Relaxed point defects in TaCu3S4 (P-43m)

Each is one defect in a periodic cell, named by the atoms that it adds and removes. Nearby atoms may have rearranged, and its site needn't be the most stable one. Unless it was free, the lattice is the bulk crystal's, which may come from another functional.

Hf in place of one Ta atom (Cu36HfS48Ta11, charge -1), relaxed in r2SCAN:
96
Lattice="5.4918 10.9835 5.4918 5.4918 5.4918 -10.9835 -5.4918 10.9835 -5.4918" pbc="T T T"
S 1.37 17.855 -15.102
Cu -0.004 16.467 -13.715
S 1.334 15.146 -12.31
Ta 0.003 10.986 -10.981
Cu 2.746 10.99 -10.984
Cu 0.002 13.731 -10.984
Ta 0.001 16.477 -10.982
Cu 2.744 16.475 -10.985
Cu 2.745 21.964 -10.99
S 4.156 9.665 -9.65
S 4.159 15.146 -9.65
S 1.332 12.321 -9.649
S 6.824 12.324 -9.647
S -1.336 15.144 -9.649
S 1.332 17.813 -9.648
S 6.824 17.81 -9.649
S 4.158 20.635 -9.649
S 6.826 23.294 -9.647
Cu 0.001 10.978 -8.237
Cu 5.487 10.98 -8.237
Cu -0.002 16.467 -8.236
Cu 5.491 16.466 -8.235
Cu 5.498 21.955 -8.236
S 4.161 6.827 -6.815
S 1.336 9.652 -6.825
S 6.82 9.653 -6.823
S -1.321 12.32 -6.826
S 4.161 12.32 -6.82
S 1.337 15.149 -6.823
S 6.821 15.147 -6.82
S 4.162 17.813 -6.823
S 1.337 20.639 -6.825
S 6.827 20.635 -6.817
S 4.17 23.303 -6.826
Ta 0.002 5.495 -5.488
Cu 2.745 5.497 -5.491
Cu -0.001 8.24 -5.492
Cu 5.485 8.238 -5.493
Cu -2.732 10.99 -5.498
Ta 0.001 10.986 -5.491
Cu 2.746 10.986 -5.494
Ta 5.493 10.986 -5.489
Cu 0 13.731 -5.5
Cu 5.488 13.732 -5.495
Ta 0.003 16.479 -5.49
Cu 2.744 16.483 -5.491
Ta 5.494 16.479 -5.487
Cu 8.222 16.484 -5.488
Cu -0.002 19.225 -5.496
Cu 5.486 19.225 -5.487
Cu 2.748 21.979 -5.499
S 1.332 6.831 -4.157
S -1.329 9.655 -4.161
S 4.157 9.657 -4.157
S 1.332 12.321 -4.157
S 6.825 12.32 -4.162
S -1.334 15.146 -4.165
S 4.155 15.148 -4.156
S 1.327 17.813 -4.156
S 6.814 17.816 -4.154
S 4.155 20.645 -4.159
S 9.609 15.106 -4.119
Cu 0.001 5.489 -2.744
Cu -0.002 10.973 -2.746
Cu 5.493 10.98 -2.746
Cu -0.006 16.465 -2.745
Cu 5.486 16.477 -2.743
S 1.374 20.599 -1.372
S 1.336 4.173 -1.333
S -1.331 6.831 -1.333
S 4.165 6.828 -1.332
S 1.335 9.655 -1.332
S -1.329 12.315 -1.33
S 4.163 12.321 -1.331
S 1.335 15.143 -1.333
S 6.826 15.153 -1.335
S -1.329 17.802 -1.329
S 4.158 17.811 -1.323
Hf 0.001 0.004 0.002
Cu -0.001 2.769 -0.003
Ta 0.002 5.496 0.002
Cu 2.745 5.499 -0.005
Cu -0.001 8.241 -0.003
Ta 0.003 10.986 0.003
Cu 2.747 10.985 -0.002
Ta 5.496 10.988 0.003
Cu -0.001 13.727 -0.002
Cu 5.498 13.733 -0.007
Ta 0.003 16.477 0.003
Cu 2.746 16.471 0.005
Cu 0.002 19.204 0.001
S 4.161 9.657 1.328
S 6.827 12.325 1.326
S 4.165 15.144 1.334
Cu 5.497 10.984 2.733
S 4.122 12.362 4.122

Hf in place of one Ta atom (Cu36HfS48Ta11, atomic moments summing to 0.9 μB), relaxed in r2SCAN:
96
Lattice="5.4918 10.9835 5.4918 5.4918 5.4918 -10.9835 -5.4918 10.9835 -5.4918" pbc="T T T"
Cu -0.001 16.463 -13.707
S 1.338 15.153 -12.303
S 4.163 23.288 -12.306
Ta 0.002 10.985 -10.981
Cu 2.745 10.993 -10.991
Cu -0.001 13.73 -10.985
Ta 0 16.478 -10.971
Cu 2.745 16.483 -10.978
Cu 2.745 21.957 -10.981
S 4.156 9.669 -9.66
S 1.331 12.321 -9.651
S 4.156 15.149 -9.65
S 6.822 12.331 -9.647
S -1.335 15.14 -9.644
S 1.33 17.818 -9.644
S 6.823 17.811 -9.65
S 4.157 20.63 -9.646
Cu 0.003 10.972 -8.237
Cu 5.49 10.975 -8.239
Cu -0.002 16.466 -8.232
Cu 5.486 16.47 -8.236
Cu 5.491 21.953 -8.235
S 4.156 6.819 -6.809
S 1.339 9.65 -6.824
S 6.826 9.654 -6.824
S -1.319 12.316 -6.824
S 4.161 12.316 -6.824
S 1.332 15.146 -6.821
S 6.817 15.151 -6.824
S 4.157 17.815 -6.823
S 1.334 20.635 -6.829
S 6.827 20.639 -6.821
S 4.164 23.301 -6.822
Ta 0.002 5.493 -5.49
Cu 2.744 5.484 -5.486
Cu 0.001 8.237 -5.494
Cu 5.488 8.236 -5.497
Cu -2.73 10.981 -5.492
Ta 0.008 10.986 -5.491
Cu 2.747 10.983 -5.494
Ta 5.494 10.986 -5.491
Cu -0.003 13.729 -5.494
Cu 5.486 13.731 -5.498
Ta 0.001 16.479 -5.488
Cu 2.742 16.479 -5.494
Ta 5.487 16.481 -5.489
Cu 8.22 16.478 -5.494
Cu -0.004 19.225 -5.495
Cu 5.487 19.223 -5.493
Cu 2.747 21.966 -5.501
S 1.332 6.826 -4.157
S -1.323 9.656 -4.158
S 4.159 9.654 -4.162
S 1.335 12.323 -4.158
S 6.822 12.321 -4.163
S 4.153 15.145 -4.159
S -1.335 15.15 -4.16
S 1.329 17.814 -4.159
S 6.811 17.814 -4.156
S 4.157 20.639 -4.16
S -4.124 12.366 -4.123
S 9.612 15.121 -4.124
Cu 5.491 10.977 -2.75
Cu -0.003 5.484 -2.745
Cu 0.003 10.976 -2.746
Cu 0 16.462 -2.744
Cu 5.486 16.467 -2.744
S 1.37 20.614 -1.368
S 1.335 4.178 -1.326
S -1.332 6.837 -1.336
S 4.162 6.828 -1.329
S 1.337 9.657 -1.332
S -1.329 12.315 -1.33
S 4.162 12.325 -1.337
S 1.336 15.138 -1.335
S 6.826 15.147 -1.332
S 4.162 17.809 -1.327
Hf -0.001 0.014 0.001
Cu -0.004 2.772 -0.006
Ta 0.001 5.51 0.001
Cu 2.744 5.501 0.001
Cu -0.003 8.247 -0.005
Ta 0.003 10.986 0.002
Cu 2.747 10.993 -0.009
Ta 5.495 10.99 -0.007
Cu -0.001 13.721 -0.002
Cu 5.493 13.731 -0.005
Ta 0.004 16.463 0.004
Cu 2.747 16.466 -0.006
Cu 0.004 19.193 0.003
S 4.156 9.667 1.323
S 6.828 12.32 1.32
S 4.159 15.145 1.331
S 1.336 17.795 1.332
Cu 5.493 10.981 2.726
S 4.122 12.365 4.122
